Relaxed surfaces of TiSbCo (F-43m)

Miller indices refer to the conventional cell with roughly a = 5.8 Å. A slab's termination, or an adsorbate's site, needn't be the most stable one. Unless it was free, the lattice is the bulk crystal's, which may come from another functional.

A (111) slab (5 Co, 5 Sb and 5 Ti atoms), relaxed in r2SCAN+rVV10 with the first 7 atoms held:
15
Lattice="4.1266 0 0 -2.0633 3.5737 0 0 0 29.862" pbc="T T F"
Co 0 0 11.562
Ti 0 2.382 12.404
Sb 0 0 14.089
Co 0 2.382 14.931
Ti 2.063 1.191 15.773
Sb 0 2.382 17.458
Co 2.063 1.191 18.3
Sb 0 2.382 7.451
Co 2.063 1.191 8.215
Ti 0 0 9.02
Sb 2.063 1.191 10.728
Ti 0 0 19.144
Sb 2.063 1.191 20.843
Co 0 0 21.664
Ti 0 2.382 22.41

A (110) slab (8 Co, 8 Sb and 8 Ti atoms), relaxed in r2SCAN+rVV10:
24
Lattice="4.1266 0 0 0 5.8358 0 0 0 29.143" pbc="T T F"
Sb 0 3.053 7.143
Ti 0 0.097 7.515
Co 2.063 1.501 7.544
Ti 2.063 2.848 9.341
Co 0 4.399 9.388
Sb 2.063 5.777 9.474
Co 2.063 1.426 11.499
Sb 0 2.898 11.451
Ti 0 5.819 11.498
Ti 2.063 2.885 13.529
Co 0 4.347 13.531
Sb 2.063 5.802 13.555
Co 2.063 1.429 15.612
Sb 0 2.884 15.588
Ti 0 5.803 15.614
Ti 2.063 2.901 17.645
Co 0 4.344 17.644
Sb 2.063 5.816 17.692
Sb 0 2.859 19.669
Co 2.063 1.481 19.755
Ti 0 5.766 19.802
Ti 2.063 3.015 21.628
Co 0 4.419 21.599
Sb 2.063 0.135 22

A (100) slab (10 Co, 10 Sb and 10 Ti atoms), relaxed in r2SCAN+rVV10:
30
Lattice="5.8358 0 0 0 5.8358 0 0 0 29.2896" pbc="T T F"
Co 1.459 4.377 7.674
Sb 3.054 0.136 8.687
Sb 5.7 2.782 8.687
Ti 2.797 3.039 8.906
Ti 0.121 5.715 8.906
Co 1.459 1.459 10.287
Co 4.377 4.377 10.287
Ti 0.007 2.925 11.686
Ti 2.911 5.829 11.686
Sb 5.831 0.005 11.754
Sb 2.923 2.913 11.754
Co 4.377 1.459 13.183
Co 1.459 4.377 13.185
Ti 0.002 0 14.645
Sb 2.919 0 14.645
Ti 2.916 2.918 14.645
Sb 5.834 2.918 14.645
Co 1.459 1.459 16.104
Co 4.377 4.377 16.106
Sb 2.923 2.923 17.535
Sb 5.831 5.831 17.535
Ti 2.911 0.007 17.604
Ti 0.007 2.911 17.604
Co 4.377 1.459 19.003
Co 1.459 4.377 19.003
Ti 0.121 0.121 20.384
Ti 2.797 2.797 20.384
Sb 5.7 3.054 20.603
Sb 3.054 5.7 20.603
Co 1.459 1.459 21.615

A (331) slab (10 Co, 10 Sb and 10 Ti atoms), relaxed in r2SCAN+rVV10 with the first 12 atoms held:
30
Lattice="4.1266 0 0 2.0633 8.9936 0 0 0 27.4189" pbc="T T F"
Sb 4.127 3.787 11.366
Co 2.063 2.367 11.701
Ti 4.127 0.947 12.036
Sb 2.063 7.1 12.705
Co 4.127 5.68 13.04
Ti 2.063 4.26 13.375
Sb 2.063 1.42 14.044
Co 0 0 14.379
Ti 4.127 7.574 14.714
Sb 4.127 4.733 15.383
Co 2.063 3.313 15.718
Ti 4.127 1.893 16.052
Sb 4.127 2.732 7.396
Co 2.064 1.419 7.832
Ti 2.063 8.951 8.163
Sb 2.063 6.16 8.551
Co 4.127 4.694 9.009
Ti 2.063 3.321 9.318
Sb 2.063 0.453 10.09
Co 2.063 8.054 10.345
Ti 4.127 6.585 10.642
Sb 2.063 8.035 16.737
Co 4.127 6.653 17.079
Ti 2.063 5.178 17.441
Sb 2.063 2.298 18.017
Co 4.127 0.962 18.382
Ti 4.127 8.511 18.717
Co 2.063 4.222 19.544
Sb 4.127 5.801 19.569
Ti 4.127 2.921 19.835

A (210) slab (20 Co, 20 Sb and 20 Ti atoms), relaxed in r2SCAN+rVV10:
60
Lattice="5.8358 0 0 0 13.0493 0 0 0 27.7493" pbc="T T F"
Co 4.302 1.812 7.585
Sb 2.64 12.954 7.779
Sb 5.709 6.533 7.868
Ti 5.598 0.145 8.23
Ti 2.839 6.62 8.207
Co 1.538 4.742 8.756
Co 4.306 11.185 8.81
Sb 0.083 2.751 9.24
Sb 2.875 9.178 9.219
Ti 2.994 2.518 9.333
Ti 5.818 9.073 9.343
Co 1.425 0.681 9.982
Co 4.363 7.21 9.987
Ti 2.988 11.781 10.549
Ti 0.091 5.264 10.569
Sb 0.062 11.719 10.645
Sb 3.015 5.193 10.658
Co 4.426 3.246 11.268
Co 1.463 9.757 11.254
Ti 0.023 1.319 11.889
Sb 2.943 1.3 11.929
Sb 0.028 7.822 11.938
Ti 2.941 7.844 11.909
Co 1.512 5.88 12.567
Co 4.412 12.397 12.577
Sb 0.047 3.92 13.212
Ti 2.962 3.91 13.227
Ti 0.026 10.441 13.231
Sb 2.944 10.44 13.209
Co 1.492 1.958 13.876
Co 4.41 8.482 13.873
Sb 0.026 0 14.541
Ti 0.044 6.53 14.522
Sb 2.965 6.52 14.537
Ti 2.944 13.048 14.518
Co 4.43 4.56 15.183
Co 1.494 11.092 15.172
Ti 0.024 2.596 15.84
Sb 2.946 2.617 15.812
Sb 0.026 9.14 15.82
Ti 2.941 9.121 15.861
Co 4.381 0.682 16.496
Co 1.508 7.194 16.482
Sb 0.097 5.247 17.092
Sb 2.98 11.77 17.104
Ti 3.009 5.175 17.181
Ti 0.07 11.708 17.2
Co 1.445 3.229 17.763
Co 4.343 9.758 17.767
Ti 2.9 1.366 18.406
Ti 0.076 7.921 18.417
Sb 5.793 1.261 18.53
Sb 3.001 7.688 18.51
Co 1.388 12.304 18.94
Co 4.455 5.697 18.993
Ti 5.757 3.819 19.543
Ti 2.68 10.295 19.52
Sb 2.791 3.906 19.881
Sb 5.558 10.535 19.97
Co 1.384 8.627 20.164
